Relaxed structures from a DFT study of Nb2O5 (C2/c)

They can include metastable forms and reference structures, such as a clean host or a free molecule. Learned potentials proposed many of the starting structures, and made any amorphous part.

A crystal (Nb2O5), relaxed in rev-vdW-DF2:
{"group": "C2/c", "cell": {"a": 12.839, "b": 4.901, "c": 5.579, "beta": 104.63}, "sites": [["Nb", "8f", 0.1402, 0.2413, 0.2518], ["O", "4e", 0, 0.1027, 0.25], ["O", "8f", 0.1096, 0.4451, 0.9722], ["O", "8f", 0.2057, 0.0712, 0.6284]]}

A crystal (Nb2O5), relaxed in rev-vdW-DF2:
{"group": "C2/m", "cell": {"a": 28.82, "b": 3.813, "c": 17.752, "beta": 125.07}, "sites": [["Nb", "4i", 0.02, 0, 0.3702], ["Nb", "4i", 0.0612, 0, 0.1011], ["Nb", "4i", 0.0752, 0, 0.9027], ["Nb", "4i", 0.1123, 0, 0.633], ["Nb", "4i", 0.1548, 0, 0.3711], ["Nb", "4i", 0.1581, 0.5, 0.1004], ["Nb", "4i", 0.2081, 0, 0.9022], ["Nb", "4i", 0.2478, 0, 0.6325], ["O", "4i", 0.0152, 0, 0.9406], ["O", "4i", 0.0192, 0.5, 0.3526], ["O", "4i", 0.0243, 0, 0.7827], ["O", "4i", 0.0526, 0, 0.6492], ["O", "4i", 0.0648, 0, 0.5002], ["O", "4i", 0.0744, 0.5, 0.0883], ["O", "4i", 0.0885, 0.5, 0.9449], ["O", "4i", 0.0919, 0, 0.369], ["O", "4i", 0.102, 0, 0.2239], ["O", "4i", 0.1236, 0.5, 0.644], ["O", "4i", 0.1297, 0, 0.074], ["O", "4i", 0.1447, 0, 0.9132], ["O", "4i", 0.1688, 0.5, 0.3593], ["O", "4i", 0.1692, 0, 0.78], ["O", "4i", 0.1873, 0, 0.6368], ["O", "4i", 0.1958, 0.5, 0.2237], ["O", "4i", 0.2085, 0, 0.5011], ["O", "4i", 0.2143, 0.5, 0.0847], ["O", "4i", 0.2267, 0.5, 0.9385], ["O", "4i", 0.2298, 0, 0.3578]]}

A crystal (Nb2O5), relaxed in rev-vdW-DF2:
{"group": "I4/mmm", "cell": {"a": 20.504, "c": 3.816}, "sites": [["Nb", "8i", 0, 0.1315, 0], ["Nb", "8i", 0, 0.4007, 0], ["Nb", "16l", 0.1351, 0.2664, 0], ["O", "8h", 0.0699, 0.0699, 0], ["O", "8h", 0.2063, 0.2063, 0], ["O", "8j", 0, 0.1447, 0.5], ["O", "8j", 0, 0.4337, 0.5], ["O", "16l", 0.0688, 0.3477, 0], ["O", "16l", 0.0691, 0.2099, 0], ["O", "16l", 0.1486, 0.2898, 0.5]]}
